Relaxed crystal structures

CaCu4O3 (I4/mmm), relaxed in r2SCAN:
{"group": "I4/mmm", "cell": {"a": 3.182, "c": 18.135}, "sites": [["Ca", "2a", 0, 0, 0], ["Cu", "4e", 0, 0, 0.2266], ["Cu", "4e", 0, 0, 0.3749], ["O", "2b", 0, 0, 0.5], ["O", "4e", 0, 0, 0.1253]]}

CaCu4O3 (P-1), relaxed in r2SCAN:
{"group": "P-1", "cell": {"a": 5.892, "b": 6.436, "c": 6.615, "alpha": 101.5, "beta": 85.38, "gamma": 119.96}, "sites": [["Ca", "2i", 0.2315, 0.9286, 0.8591], ["Cu", "1c", 0, 0.5, 0], ["Cu", "1e", 0.5, 0.5, 0], ["Cu", "2i", 0.658, 0.826, 0.6598], ["Cu", "2i", 0.1451, 0.3294, 0.6721], ["Cu", "2i", 0.6842, 0.3382, 0.663], ["O", "2i", 0.9673, 0.053, 0.7927], ["O", "2i", 0.3631, 0.7121, 0.0653], ["O", "2i", 0.299, 0.6434, 0.6084]]}

CaCu4O3 (Pmma), relaxed in r2SCAN:
{"group": "Pmma", "cell": {"a": 3.8, "b": 3.178, "c": 15.542}, "sites": [["Ca", "2f", 0.75, 0.5, 0.1858], ["Cu", "2e", 0.25, 0, 0.0626], ["Cu", "2e", 0.25, 0, 0.3168], ["Cu", "2e", 0.75, 0, 0.4317], ["Cu", "2f", 0.25, 0.5, 0.4471], ["O", "2e", 0.75, 0, 0.0604], ["O", "2e", 0.25, 0, 0.1825], ["O", "2e", 0.75, 0, 0.3072]]}

CaCu4O3 (Pmma), relaxed in r2SCAN:
{"group": "Pmma", "cell": {"a": 3.841, "b": 3.228, "c": 75.957}, "sites": [["Ca", "2f", 0.75, 0.5, 0.0376], ["Ca", "2f", 0.25, 0.5, 0.1129], ["Ca", "2f", 0.75, 0.5, 0.1882], ["Ca", "2f", 0.25, 0.5, 0.2635], ["Ca", "2f", 0.75, 0.5, 0.3386], ["Cu", "2e", 0.25, 0, 0.0127], ["Cu", "2e", 0.25, 0, 0.0626], ["Cu", "2e", 0.75, 0, 0.0879], ["Cu", "2e", 0.75, 0, 0.1379], ["Cu", "2e", 0.25, 0, 0.1632], ["Cu", "2e", 0.25, 0, 0.2132], ["Cu", "2e", 0.75, 0, 0.2385], ["Cu", "2e", 0.75, 0, 0.2885], ["Cu", "2e", 0.25, 0, 0.3138], ["Cu", "2e", 0.25, 0, 0.365], ["Cu", "2e", 0.75, 0, 0.3888], ["Cu", "2f", 0.25, 0.5, 0.391], ["Cu", "2e", 0.25, 0, 0.4145], ["Cu", "2f", 0.75, 0.5, 0.4141], ["Cu", "2e", 0.75, 0, 0.4388], ["Cu", "2f", 0.25, 0.5, 0.4389], ["Cu", "2e", 0.25, 0, 0.4633], ["Cu", "2f", 0.75, 0.5, 0.4633], ["Cu", "2e", 0.75, 0, 0.4878], ["Cu", "2f", 0.25, 0.5, 0.4878], ["O", "2e", 0.75, 0, 0.0126], ["O", "2e", 0.25, 0, 0.0376], ["O", "2e", 0.75, 0, 0.0627], ["O", "2e", 0.25, 0, 0.0879], ["O", "2e", 0.75, 0, 0.1129], ["O", "2e", 0.25, 0, 0.138], ["O", "2e", 0.75, 0, 0.1632], ["O", "2e", 0.25, 0, 0.1882], ["O", "2e", 0.75, 0, 0.2132], ["O", "2e", 0.25, 0, 0.2385], ["O", "2e", 0.75, 0, 0.2635], ["O", "2e", 0.25, 0, 0.2886], ["O", "2e", 0.75, 0, 0.3137], ["O", "2e", 0.25, 0, 0.3386], ["O", "2e", 0.75, 0, 0.3636]]}

CaCu4O3 (Pc), relaxed in r2SCAN:
{"group": "Pc", "cell": {"a": 37.259, "b": 3.286, "c": 7.468, "beta": 91.21}, "sites": [["Ca", "2a", 0.0507, 0.5002, 0.2559], ["Ca", "2a", 0.1162, 0, 0.0128], ["Ca", "2a", 0.2141, 0, 0.0231], ["Ca", "2a", 0.2797, 0.4946, 0.2801], ["Ca", "2a", 0.3796, 0.4975, 0.2901], ["Cu", "2a", 0.9999, -0.0006, 0.0005], ["Cu", "2a", 0.1653, 0.4999, 0.268], ["Cu", "2a", 0.3286, 0.0033, 0.0353], ["Cu", "2a", 0.4333, 0.9644, 0.0398], ["Cu", "2a", 0.4786, 0.5064, 0.2854], ["Cu", "2a", 0.5222, -0.0003, 0.5163], ["Cu", "2a", 0.5659, 0.496, 0.7542], ["Cu", "2a", 0.6091, -0.0067, 0.9863], ["Cu", "2a", 0.6528, 0.4913, 0.226], ["Cu", "2a", 0.6976, 0.0094, 0.4685], ["Cu", "2a", 0.7501, 0.5059, 0.4736], ["Cu", "2a", 0.7465, -0.0078, 0.7237], ["Cu", "2a", 0.7982, 0.002, 0.4789], ["Cu", "2a", 0.7979, 0.4943, 0.7288], ["Cu", "2a", 0.8482, 0.5002, 0.4842], ["Cu", "2a", 0.8481, -0.0021, 0.7343], ["Cu", "2a", 0.8982, 0, 0.4896], ["Cu", "2a", 0.8984, 0.4989, 0.7397], ["Cu", "2a", 0.9463, 0.4998, 0.4948], ["Cu", "2a", 0.9499, -0.0001, 0.7452], ["O", "2a", 0.0017, 0.0007, 0.2507], ["O", "2a", 0.0547, 0.0001, 0.0063], ["O", "2a", 0.1129, 0.5, 0.2625], ["O", "2a", 0.1655, 0.5, 0.018], ["O", "2a", 0.218, 0.4995, 0.2736], ["O", "2a", 0.2762, 0.0002, 0.0297], ["O", "2a", 0.3292, -0.0201, 0.2853], ["O", "2a", 0.3811, 0.0174, 0.0412], ["O", "2a", 0.435, 0.8241, 0.2963], ["O", "2a", 0.479, 0.3162, 0.5344], ["O", "2a", 0.5222, 0.8131, 0.767], ["O", "2a", 0.5659, 0.3166, 0.004], ["O", "2a", 0.6095, 0.8225, 0.2372], ["O", "2a", 0.6518, 0.3446, 0.4756], ["O", "2a", 0.6949, 0.879, 0.7164]]}

CaCu4O3 (Pmmm), relaxed in r2SCAN:
{"group": "Pmmm", "cell": {"a": 3.176, "b": 3.808, "c": 23.167}, "sites": [["Ca", "1a", 0, 0, 0], ["Ca", "2q", 0, 0, 0.1669], ["Cu", "1d", 0.5, 0, 0.5], ["Cu", "1g", 0, 0.5, 0.5], ["Cu", "2q", 0, 0, 0.4218], ["Cu", "2s", 0.5, 0, 0.3365], ["Cu", "2t", 0.5, 0.5, 0.083], ["Cu", "2t", 0.5, 0.5, 0.2482], ["Cu", "2t", 0.5, 0.5, 0.4145], ["O", "1f", 0.5, 0.5, 0], ["O", "2s", 0.5, 0, 0.0831], ["O", "2s", 0.5, 0, 0.2484], ["O", "2t", 0.5, 0.5, 0.1658], ["O", "2t", 0.5, 0.5, 0.3315]]}

CaCu4O3 (Ima2), relaxed in r2SCAN:
{"group": "Ima2", "cell": {"a": 17.445, "b": 7.898, "c": 5.856}, "sites": [["Ca", "8c", 0.1618, 0.1305, 0], ["Cu", "4a", 0, 0, 0.1953], ["Cu", "4b", 0.25, 0.0197, 0.4888], ["Cu", "8c", 0.0144, 0.7067, 0.3276], ["Cu", "8c", 0.0902, 0.0051, 0.5316], ["Cu", "8c", 0.1763, 0.7348, 0.7513], ["O", "4b", 0.25, 0.1856, 0.7102], ["O", "4b", 0.25, 0.5693, 0.689], ["O", "8c", 0.0763, 0.1667, 0.2988], ["O", "8c", 0.1065, 0.5957, 0.3146]]}

Cu4MgO3 (Ima2), relaxed in r2SCAN:
{"group": "Ima2", "cell": {"a": 16.539, "b": 7.622, "c": 5.577}, "sites": [["Mg", "8c", 0.1672, 0.1347, 0], ["Cu", "4a", 0, 0, 0.1801], ["Cu", "4b", 0.25, 0.0161, 0.4937], ["Cu", "8c", 0.0118, 0.6989, 0.3152], ["Cu", "8c", 0.0931, 0.0084, 0.527], ["Cu", "8c", 0.175, 0.7351, 0.7434], ["O", "4b", 0.25, 0.1877, 0.7344], ["O", "4b", 0.25, 0.5533, 0.6653], ["O", "8c", 0.0857, 0.1714, 0.271], ["O", "8c", 0.109, 0.5773, 0.3399]]}

Cu4MgO3 (P-1), relaxed in r2SCAN:
{"group": "P-1", "cell": {"a": 5.525, "b": 6.03, "c": 6.525, "alpha": 101.74, "beta": 84.69, "gamma": 117.64}, "sites": [["Mg", "2i", 0.241, 0.9321, 0.886], ["Cu", "1c", 0, 0.5, 0], ["Cu", "1e", 0.5, 0.5, 0], ["Cu", "2i", 0.6677, 0.8251, 0.6705], ["Cu", "2i", 0.1656, 0.3362, 0.6754], ["Cu", "2i", 0.6758, 0.3017, 0.6462], ["O", "2i", 0.9976, 0.043, 0.7981], ["O", "2i", 0.3806, 0.7528, 0.0725], ["O", "2i", 0.2897, 0.6755, 0.6332]]}
